Relaxed structures: P4/mmm FePt(100) on R3c BiAlO3(11-20)

4 cells of FePt(100) on 1 of BiAlO3(11-20), with [010] along [1-10-1]; the film is strained by +2.4% and −1.3% in the plane and −0.6% along its normal. The learned potential PET-MAD placed the film on the substrate, for up to three pairs of terminations. DFT then relaxed up to 6 Å on each side of the interface, with the rest of the substrate held and the rest of the film rigid, and the same atoms of each slab alone.

The interface (14 Al, 14 Bi, 20 Fe, 42 O and 20 Pt atoms), relaxed in r2SCAN+rVV10:
110
Lattice="5.3878 0 0 0.0728 7.5934 0 0 0 46.08" pbc="T T F"
O 4.176 2.322 6.87
O 4.414 5.783 7.033
Bi 5.238 3.905 7.767
Bi 5.234 0.099 7.944
O 3.051 0.223 7.933
Al 3.12 2.039 8.332
Al 3.126 5.962 8.371
O 3.176 4.07 8.477
O 4.565 1.868 9.411
O 1.669 6.189 9.39
O 1.837 2.037 9.587
O 4.433 6.305 9.597
O 0.485 4.061 10.598
Al 0.309 2.127 10.807
Al 0.368 5.93 10.812
Bi 2.72 0.138 10.901
Bi 2.724 3.9 10.897
O 0.496 0.266 11.145
O 1.932 5.84 12.019
O 4.388 2.368 12.131
O 1.702 2.361 12.217
O 4.619 5.865 12.326
O 3.153 0.262 13.301
Bi 0.063 0.044 13.515
Al 3.023 2.116 13.515
Bi 0.099 3.841 13.515
Al 3.06 5.913 13.515
O 3.189 4.058 13.729
O 4.582 2.068 14.704
O 1.712 6.168 14.788
O 4.406 6.168 14.918
O 1.888 2.068 15.002
O 0.495 4.058 15.977
Bi 2.757 0.044 16.191
Al 0.329 2.116 16.191
Bi 2.793 3.841 16.191
Al 0.366 5.913 16.191
O 0.459 0.262 16.405
O 1.925 5.865 17.379
O 4.37 2.372 17.464
O 1.676 2.372 17.593
O 4.619 5.865 17.678
O 3.153 0.262 18.652
Bi 0.063 0.044 18.866
Al 3.023 2.116 18.866
Bi 0.099 3.841 18.866
Al 3.06 5.913 18.866
O 3.189 4.058 19.08
O 4.583 2.028 20.073
O 1.773 6.156 20.211
O 4.438 6.187 20.238
O 1.9 2.007 20.36
O 0.473 4.056 21.218
Bi 2.669 0.191 21.413
Bi 2.767 3.957 21.501
Al 0.292 5.945 21.588
Al 0.27 2.146 21.657
O 0.5 0.254 21.787
O 4.341 2.479 22.896
O 1.763 5.56 22.889
O 4.413 5.598 22.938
O 1.667 2.53 22.966
Al 3.034 1.965 23.945
O 2.919 0.258 23.988
Al 3.041 6.13 24.148
Bi 0.301 4.407 24.316
O 4.24 5.648 25.429
O 1.694 5.78 25.375
Bi 0.331 0.608 25.56
O 3.058 2.68 25.557
Fe 1.801 2.43 27.043
Fe 4.273 2.449 27.065
Fe 1.79 6.037 27.214
Fe 4.335 6.058 27.219
Pt 0.328 0.459 28.337
Pt 3.02 0.453 28.351
Pt 0.359 4.16 28.383
Pt 3.052 4.219 28.493
Fe 1.697 2.308 29.803
Fe 4.387 2.306 29.805
Fe 1.731 6.135 29.827
Fe 4.433 6.133 29.825
Pt 0.335 0.429 31.097
Pt 3.029 0.432 31.11
Pt 0.372 4.218 31.119
Pt 3.066 4.213 31.157
Fe 1.704 2.322 32.453
Fe 4.397 2.322 32.453
Fe 1.74 6.119 32.453
Fe 4.434 6.119 32.453
Pt 0.338 0.424 33.807
Pt 3.032 0.424 33.807
Pt 0.375 4.221 33.807
Pt 3.069 4.221 33.807
Fe 1.704 2.322 35.163
Fe 4.397 2.322 35.163
Fe 1.74 6.119 35.163
Fe 4.434 6.119 35.163
Pt 0.338 0.424 36.518
Pt 3.032 0.424 36.518
Pt 0.375 4.221 36.518
Pt 3.069 4.221 36.518
Fe 1.704 2.322 37.873
Fe 4.397 2.322 37.873
Fe 1.74 6.119 37.873
Fe 4.434 6.119 37.873
Pt 0.338 0.424 39.228
Pt 3.032 0.424 39.228
Pt 0.375 4.221 39.228
Pt 3.069 4.221 39.228

The strained slab of P4/mmm FePt(100) alone (20 Fe and 20 Pt atoms), relaxed in r2SCAN+rVV10:
40
Lattice="5.3878 0 0 0.0728 7.5934 0 0 0 25.6" pbc="T T F"
Fe 2.415 2.444 6.975
Fe 5.109 2.444 6.975
Fe 2.451 6.241 6.975
Fe 5.145 6.241 6.975
Pt 1.05 0.546 8.008
Pt 3.744 0.546 8.008
Pt 1.086 4.343 8.008
Pt 3.78 4.343 8.008
Fe 2.415 2.444 9.432
Fe 5.109 2.444 9.432
Fe 2.451 6.241 9.432
Fe 5.145 6.241 9.432
Pt 1.049 0.546 10.771
Pt 3.743 0.546 10.771
Pt 1.085 4.343 10.771
Pt 3.779 4.343 10.771
Fe 2.414 2.444 12.123
Fe 5.108 2.444 12.123
Fe 2.45 6.241 12.123
Fe 5.144 6.241 12.123
Pt 1.049 0.546 13.477
Pt 3.743 0.546 13.477
Pt 1.085 4.343 13.477
Pt 3.779 4.343 13.477
Fe 2.414 2.444 14.833
Fe 5.108 2.444 14.833
Fe 2.45 6.241 14.833
Fe 5.144 6.241 14.833
Pt 1.049 0.546 16.188
Pt 3.743 0.546 16.188
Pt 1.085 4.343 16.188
Pt 3.779 4.343 16.188
Fe 2.414 2.444 17.543
Fe 5.108 2.444 17.543
Fe 2.45 6.241 17.543
Fe 5.144 6.241 17.543
Pt 1.049 0.546 18.898
Pt 3.743 0.546 18.898
Pt 1.085 4.343 18.898
Pt 3.779 4.343 18.898

The interface (14 Al, 14 Bi, 20 Fe, 42 O and 20 Pt atoms), relaxed in r2SCAN+rVV10:
110
Lattice="5.3878 0 0 0.0728 7.5934 0 0 0 46.08" pbc="T T F"
O 2.088 2.393 6.9
O 1.519 5.845 7.081
Bi 0.89 3.89 7.69
O 3.318 0.109 7.756
Bi 0.171 0.002 8.139
Al 3.016 1.836 8.286
Al 2.897 6.042 8.336
O 2.832 4.226 8.602
O 4.528 1.928 9.28
O 4.516 6.167 9.404
O 1.698 6.447 9.609
O 1.822 1.906 9.654
O 0.555 4.067 10.598
Al 0.255 2.152 10.77
Bi 2.764 3.925 10.902
Al 0.34 5.932 10.854
Bi 2.682 0.223 11.039
O 0.401 0.295 11.205
O 4.4 2.397 12.146
O 1.914 5.855 12.093
O 1.726 2.326 12.246
O 4.619 5.865 12.372
O 3.153 0.262 13.347
Bi 0.063 0.044 13.561
Al 3.023 2.116 13.561
Bi 0.099 3.841 13.561
Al 3.06 5.913 13.561
O 3.189 4.058 13.775
O 4.582 2.068 14.75
O 1.712 6.168 14.834
O 1.888 2.068 15.048
O 4.406 6.168 14.963
O 0.495 4.058 16.023
Bi 2.757 0.044 16.237
Al 0.329 2.116 16.237
Bi 2.793 3.841 16.237
Al 0.366 5.913 16.237
O 0.459 0.262 16.451
O 1.925 5.865 17.425
O 4.37 2.372 17.51
O 1.676 2.372 17.639
O 4.619 5.865 17.724
O 3.153 0.262 18.698
Bi 0.063 0.044 18.912
Al 3.023 2.116 18.912
Bi 0.099 3.841 18.912
Al 3.06 5.913 18.912
O 3.189 4.058 19.126
O 4.579 2.029 20.124
O 1.768 6.153 20.253
O 4.437 6.187 20.28
O 1.893 2.01 20.397
O 0.478 4.056 21.262
Bi 2.669 0.192 21.453
Bi 2.764 3.956 21.544
Al 0.289 5.946 21.636
Al 0.266 2.145 21.707
O 0.499 0.253 21.839
O 1.77 5.556 22.926
O 1.674 2.52 22.993
O 4.346 2.497 22.963
O 4.428 5.607 22.999
O 2.939 0.255 24.017
Al 3.025 1.962 23.991
Al 3.006 6.13 24.189
Bi 0.267 4.393 24.366
O 1.595 5.882 25.404
O 4.127 5.526 25.472
Bi 0.288 0.577 25.599
O 3.032 2.65 25.611
Fe 1.76 2.397 27.087
Fe 4.235 2.432 27.124
Fe 4.287 6.035 27.239
Fe 1.773 6 27.263
Pt 0.293 0.416 28.375
Pt 2.985 0.43 28.395
Pt 0.325 4.144 28.424
Pt 3.017 4.187 28.543
Fe 1.66 2.28 29.842
Fe 4.353 2.278 29.848
Fe 1.691 6.108 29.871
Fe 4.396 6.106 29.861
Pt 0.296 0.403 31.14
Pt 2.99 0.404 31.154
Pt 0.332 4.19 31.162
Pt 3.027 4.19 31.204
Fe 1.662 2.296 32.496
Fe 4.356 2.296 32.496
Fe 1.699 6.093 32.496
Fe 4.393 6.093 32.496
Pt 0.297 0.398 33.851
Pt 2.991 0.398 33.851
Pt 0.334 4.194 33.851
Pt 3.028 4.194 33.851
Fe 1.662 2.296 35.206
Fe 4.356 2.296 35.206
Fe 1.699 6.093 35.206
Fe 4.393 6.093 35.206
Pt 0.297 0.398 36.561
Pt 2.991 0.398 36.561
Pt 0.334 4.194 36.561
Pt 3.028 4.194 36.561
Fe 1.662 2.296 37.916
Fe 4.356 2.296 37.916
Fe 1.699 6.093 37.916
Fe 4.393 6.093 37.916
Pt 0.297 0.398 39.271
Pt 2.991 0.398 39.271
Pt 0.334 4.194 39.271
Pt 3.028 4.194 39.271

The interface (14 Al, 14 Bi, 20 Fe, 42 O and 20 Pt atoms), relaxed in r2SCAN+rVV10:
110
Lattice="5.3878 0 0 0.0728 7.5934 0 0 0 46.08" pbc="T T F"
O 4.513 5.861 7.01
O 1.227 2.212 7.165
Bi 5.332 0.047 7.912
O 3.182 0.384 7.882
Bi 0.197 3.829 8.13
Al 2.711 2.104 8.204
O 3.005 3.985 8.225
Al 3.206 5.832 8.251
O 4.566 2.132 9.245
O 1.723 6.189 9.291
O 4.385 6.183 9.609
O 1.884 2.035 9.791
O 0.515 4.073 10.558
Bi 2.764 0.033 10.805
Al 0.294 2.102 10.795
Al 0.363 5.932 10.807
Bi 2.787 3.825 10.875
O 0.445 0.254 11.054
O 1.926 5.852 11.985
O 4.35 2.374 12.074
O 1.647 2.416 12.272
O 4.619 5.865 12.311
O 3.153 0.262 13.286
Bi 0.063 0.044 13.499
Al 3.023 2.116 13.499
Bi 0.099 3.841 13.499
Al 3.06 5.913 13.499
O 3.189 4.058 13.713
O 4.582 2.068 14.688
O 1.712 6.168 14.772
O 4.406 6.168 14.902
O 1.888 2.068 14.986
O 0.495 4.058 15.961
Bi 2.757 0.044 16.175
Al 0.329 2.116 16.175
Bi 2.793 3.841 16.175
Al 0.366 5.913 16.175
O 0.459 0.262 16.389
O 4.37 2.372 17.448
O 1.925 5.865 17.364
O 1.676 2.372 17.578
O 4.619 5.865 17.662
O 3.153 0.262 18.637
Bi 0.063 0.044 18.851
Al 3.023 2.116 18.851
Bi 0.099 3.841 18.851
Al 3.06 5.913 18.851
O 3.189 4.058 19.065
O 4.578 2.083 20.042
O 1.712 6.16 20.094
O 1.875 2.073 20.316
O 4.388 6.15 20.278
O 0.514 4.077 21.319
Bi 2.679 0.093 21.461
Al 0.339 2.088 21.538
Bi 2.746 3.901 21.469
O 0.467 0.257 21.646
Al 0.323 5.969 21.579
O 1.905 5.855 22.629
O 4.475 2.385 22.822
O 1.736 2.32 22.907
O 4.641 5.794 23.146
O 3.168 0.22 24.035
Al 3.14 2.087 23.991
Al 2.954 5.895 24.047
Bi 5.381 3.933 24.207
O 3.198 4.036 24.309
Bi 5.314 0.026 24.937
O 4.298 2.084 25.477
O 1.921 5.989 25.518
Fe 0.63 5.851 27.005
Fe 3.279 5.921 26.964
Fe 0.494 2.177 27.114
Fe 3.212 2.175 27.09
Pt 4.582 0.171 28.134
Pt 1.874 0.265 28.189
Pt 1.9 4.02 28.228
Pt 4.593 4.092 28.208
Fe 0.535 2.135 29.584
Fe 3.254 2.124 29.59
Fe 0.582 5.94 29.611
Fe 3.251 5.948 29.59
Pt 1.867 0.238 30.924
Pt 4.562 0.241 30.905
Pt 1.905 4.035 30.938
Pt 4.597 4.034 30.929
Fe 0.54 2.138 32.259
Fe 3.234 2.138 32.259
Fe 0.577 5.934 32.259
Fe 3.271 5.934 32.259
Pt 1.869 0.239 33.614
Pt 4.563 0.239 33.614
Pt 1.906 4.036 33.614
Pt 4.599 4.036 33.614
Fe 0.54 2.138 34.969
Fe 3.234 2.138 34.969
Fe 0.577 5.934 34.969
Fe 3.271 5.934 34.969
Pt 1.869 0.239 36.324
Pt 4.563 0.239 36.324
Pt 1.906 4.036 36.324
Pt 4.599 4.036 36.324
Fe 0.54 2.138 37.679
Fe 3.234 2.138 37.679
Fe 0.577 5.934 37.679
Fe 3.271 5.934 37.679
Pt 1.869 0.239 39.034
Pt 4.563 0.239 39.034
Pt 1.906 4.036 39.034
Pt 4.599 4.036 39.034
